Relaxed crystal structures

InGa3N4 (I-42m), relaxed in r2SCAN+rVV10:
{"group": "I-42m", "cell": {"a": 4.619, "c": 9.178}, "sites": [["In", "2a", 0, 0, 0], ["Ga", "2b", 0, 0, 0.5], ["Ga", "4d", 0, 0.5, 0.25], ["N", "8i", 0.2679, 0.2679, 0.1325]]}

ZnGa2SnN4 (Pc), relaxed in r2SCAN+rVV10:
{"group": "Pn", "cell": {"a": 6.542, "b": 5.648, "c": 5.313, "beta": 90.03}, "sites": [["Ga", "2a", 0.25, 0.3323, 0], ["Zn", "2a", 0.7509, 0.3362, -0.0005], ["Ga", "2a", 0.0009, 0.8267, 0.0009], ["Sn", "2a", 0.4999, 0.8357, 0.0003], ["N", "2a", 0.2597, 0.326, 0.3661], ["N", "2a", 0.7412, 0.3431, 0.3841], ["N", "2a", 0.9921, 0.8221, 0.3671], ["N", "2a", 0.5089, 0.8424, 0.3902]]}

Zn2GaSbN4 (Pc), relaxed in r2SCAN+rVV10:
{"group": "Pn", "cell": {"a": 6.568, "b": 5.644, "c": 5.331, "beta": 89.98}, "sites": [["Ga", "2a", 0.25, 0.3325, 0], ["Zn", "2a", 0.7499, 0.3364, -0.0005], ["Sb", "2a", 0.0005, 0.8323, 0.001], ["Zn", "2a", 0.4996, 0.8294, 0.0003], ["N", "2a", 0.2542, 0.3265, 0.3645], ["N", "2a", 0.7458, 0.3434, 0.3821], ["N", "2a", 0.992, 0.8249, 0.3755], ["N", "2a", 0.5083, 0.8334, 0.3827]]}

MgZnGaSbN4 (Pc), relaxed in r2SCAN+rVV10:
{"group": "Pn", "cell": {"a": 6.671, "b": 5.658, "c": 5.33, "beta": 89.96}, "sites": [["Ga", "2a", 0.25, 0.3311, 0], ["Zn", "2a", 0.7508, 0.3345, -0.001], ["Sb", "2a", 0.0009, 0.8272, 0.0008], ["Mg", "2a", 0.4999, 0.8271, -0.0035], ["N", "2a", 0.2582, 0.3284, 0.3648], ["N", "2a", 0.7427, 0.3455, 0.3826], ["N", "2a", 0.9917, 0.8207, 0.3754], ["N", "2a", 0.5095, 0.8368, 0.3884]]}

MgZn3Ga2Sb2N8 (P1), relaxed in r2SCAN+rVV10:
{"group": "P1", "cell": {"a": 6.487, "b": 5.745, "c": 5.335, "alpha": 90.06, "beta": 90, "gamma": 89.93}, "sites": [["Mg", "1a", 0.25, 0.333, 0], ["Zn", "1a", 0.75, 0.3303, 0.0028], ["Zn", "1a", 0.2506, 0.6618, 0.5026], ["Zn", "1a", 0.7505, 0.6602, 0.5026], ["Ga", "1a", 0.0005, 0.8299, 0.0027], ["Ga", "1a", 0.5, 0.1621, 0.5046], ["Sb", "1a", -0.0018, 0.1567, 0.505], ["Sb", "1a", 0.5027, 0.8349, 0.0034], ["N", "1a", -0.0001, 0.8341, 0.3675], ["N", "1a", 0.5027, 0.1559, 0.868], ["N", "1a", 0.9978, 0.1481, 0.8779], ["N", "1a", 0.5009, 0.8423, 0.3781], ["N", "1a", 0.2518, 0.3235, 0.3903], ["N", "1a", 0.7458, 0.3246, 0.3859], ["N", "1a", 0.2489, 0.673, 0.8852], ["N", "1a", 0.755, 0.6656, 0.8858]]}

MgZn3Ga2Sb2N8 (P1), relaxed in r2SCAN+rVV10:
{"group": "P1", "cell": {"a": 6.618, "b": 5.651, "c": 5.331, "alpha": 89.94, "beta": 89.97, "gamma": 89.99}, "sites": [["Ga", "1a", 0.25, 0.332, 0], ["Ga", "1a", 0.7539, 0.6685, 0.5018], ["Zn", "1a", 0.7531, 0.3354, -0.0002], ["Zn", "1a", 0.2516, 0.6645, 0.5006], ["Sb", "1a", 0.0027, 0.8302, 0.0011], ["Sb", "1a", 0.5027, 0.1708, 0.5024], ["Mg", "1a", 0.5018, 0.8278, -0.0017], ["Zn", "1a", 0.0017, 0.1711, 0.5004], ["N", "1a", 0.2562, 0.3268, 0.3655], ["N", "1a", 0.76, 0.6718, 0.8655], ["N", "1a", 0.7479, 0.3441, 0.3833], ["N", "1a", 0.2448, 0.6552, 0.8832], ["N", "1a", 0.9946, 0.8251, 0.3761], ["N", "1a", 0.4931, 0.1793, 0.8764], ["N", "1a", 0.5117, 0.8354, 0.3891], ["N", "1a", 0.0101, 0.165, 0.8836]]}

MgZn5Ga3Sb3N12 (Pc), relaxed in r2SCAN+rVV10:
{"group": "Pc", "cell": {"a": 12.538, "b": 5.648, "c": 8.487, "beta": 97.17}, "sites": [["Ga", "2a", 0.0833, 0.331, 0.1667], ["Ga", "2a", 0.4191, 0.3321, 0.8382], ["Ga", "2a", 0.7504, 0.3327, 0.5026], ["Zn", "2a", 0.2511, 0.3356, 0.5024], ["Zn", "2a", 0.5851, 0.3361, 0.1699], ["Zn", "2a", 0.9174, 0.3354, 0.835], ["Sb", "2a", -0.0007, 0.8305, 0.0009], ["Sb", "2a", 0.3356, 0.8285, 0.6719], ["Sb", "2a", 0.6677, 0.8327, 0.3369], ["Mg", "2a", 0.1692, 0.8272, 0.3335], ["Zn", "2a", 0.5006, 0.8292, 0.0046], ["Zn", "2a", 0.8337, 0.8295, 0.668], ["N", "2a", 0.9631, 0.327, 0.2916], ["N", "2a", 0.3, 0.3284, 0.9636], ["N", "2a", 0.6306, 0.3262, 0.628], ["N", "2a", 0.12, 0.3455, 0.6228], ["N", "2a", 0.4569, 0.3436, 0.2964], ["N", "2a", 0.7884, 0.3433, 0.9601], ["N", "2a", 0.2066, 0.821, 0.7879], ["N", "2a", 0.5405, 0.8256, 0.4572], ["N", "2a", 0.8722, 0.8242, 0.1216], ["N", "2a", 0.0419, 0.8363, 0.4681], ["N", "2a", 0.3754, 0.8345, 0.1386], ["N", "2a", 0.7096, 0.8332, 0.8028]]}

Zn2GaSbN4 (Pna21), relaxed in r2SCAN+rVV10:
{"group": "Pna2_1", "cell": {"a": 11.275, "b": 6.562, "c": 5.333}, "sites": [["Ga", "4a", 0.416, 0.2475, 0], ["Zn", "4a", 0.4183, 0.7454, -0.0001], ["Sb", "4a", 0.666, 0.0035, 0.0018], ["Zn", "4a", 0.665, 0.5026, 0.0001], ["N", "4a", 0.4129, 0.2437, 0.3643], ["N", "4a", 0.4215, 0.7498, 0.3823], ["N", "4a", 0.6639, 0.9948, 0.3758], ["N", "4a", 0.666, 0.511, 0.3821]]}

Zn2GaSbN4 (P-3m1), relaxed in r2SCAN+rVV10:
{"group": "P-3m1", "cell": {"a": 3.125, "c": 10.581}, "sites": [["Sb", "1a", 0, 0, 0], ["Ga", "1b", 0, 0, 0.5], ["Zn", "2d", "1/3", "2/3", 0.2912], ["N", "2d", "1/3", "2/3", 0.1035], ["N", "2d", "1/3", "2/3", 0.6124]]}
